Relaxed point defects in MgZnTe2 (P-4m2)

Each is one defect in a periodic cell, named by the atoms that it adds and removes. Nearby atoms may have rearranged, and its site needn't be the most stable one. Unless it was free, the lattice is the bulk crystal's, which may come from another functional.

Si in place of one Te atom (Mg24SiTe47Zn24, charge +1, atomic moments summing to 1.3 μB), loosely relaxed in r2SCAN+rVV10:
96
Lattice="0 8.8182 12.6376 8.8182 -13.2274 0 8.8182 13.2274 0" pbc="T T T"
Mg 8.825 -13.178 0.026
Mg 8.817 -8.869 0.027
Mg 8.818 4.422 0
Mg 8.816 8.838 0.002
Te 8.826 -6.658 1.679
Te 4.409 -2.21 1.674
Te 8.814 -2.224 1.668
Te 13.216 -2.204 1.668
Te 4.395 2.202 1.66
Te 8.818 2.204 1.665
Te 13.239 2.209 1.654
Te 4.423 6.618 1.675
Te 8.825 6.631 1.675
Te 13.229 6.619 1.674
Te 8.811 11.067 1.682
Si 8.818 -11.023 1.887
Zn 6.613 -6.585 3.148
Zn 2.208 2.2 3.135
Zn 15.422 2.21 3.135
Zn 11.044 -6.586 3.153
Zn 6.615 -2.21 3.156
Zn 11.016 -2.204 3.154
Zn 6.615 2.203 3.165
Zn 11.021 2.206 3.164
Zn 6.626 6.616 3.163
Zn 11.026 6.614 3.16
Zn 6.591 10.998 3.15
Zn 11.026 10.993 3.151
Te 11.025 -4.401 4.649
Te 2.167 -0.002 4.614
Te 6.6 -0.005 4.638
Te 11.025 -0.001 4.639
Te 15.45 0.002 4.611
Te 2.179 4.407 4.616
Te 6.606 4.41 4.645
Te 11.032 4.411 4.646
Te 15.463 4.416 4.617
Te 6.616 -4.405 4.653
Te 6.613 8.817 4.654
Te 11.022 8.811 4.654
Mg 8.82 -4.402 6.318
Mg 4.4 0.011 6.311
Mg 8.811 0.002 6.311
Mg 13.221 0.014 6.316
Mg 4.406 4.397 6.327
Mg 8.818 4.397 6.323
Mg 13.231 4.397 6.324
Mg 4.407 8.819 6.324
Mg 8.816 8.811 6.325
Mg 13.228 8.817 6.322
Mg 8.803 13.229 6.343
Mg 8.819 17.645 6.349
Te 8.822 -6.594 8
Te 8.826 -2.2 7.986
Te 4.407 2.193 8.01
Te 8.82 2.19 7.996
Te 13.225 2.197 8.011
Te 4.393 6.615 8.001
Te 8.823 6.604 7.989
Te 13.256 6.614 8
Te 4.419 11.029 7.987
Te 8.82 11.017 7.99
Te 13.222 11.031 7.985
Te 8.816 15.434 7.999
Zn 6.62 -2.197 9.456
Zn 11.03 -2.199 9.464
Zn 6.625 2.189 9.488
Zn 11.013 2.194 9.493
Zn 2.197 6.623 9.498
Zn 6.618 6.592 9.47
Zn 11.032 6.594 9.469
Zn 15.45 6.625 9.5
Zn 6.618 11.023 9.478
Zn 11.023 11.024 9.476
Zn 6.613 15.443 9.489
Zn 11.019 15.443 9.488
Te 6.619 8.807 10.948
Te 11.029 8.81 10.946
Te 6.621 -0.027 10.984
Te 11.015 -0.023 10.986
Te 2.203 4.418 10.973
Te 6.609 4.394 10.965
Te 11.026 4.399 10.968
Te 15.433 4.419 10.973
Te 2.196 8.846 10.983
Te 15.446 8.855 10.979
Te 6.617 13.228 10.961
Te 11.021 13.229 10.959
Mg 4.407 4.408 12.634
Mg 8.817 4.387 12.629
Mg 13.227 4.41 12.635
Mg 4.425 8.799 12.63
Mg 8.823 8.806 12.63
Mg 13.22 8.808 12.627
Mg 4.42 13.244 12.634
Mg 13.215 13.249 12.63
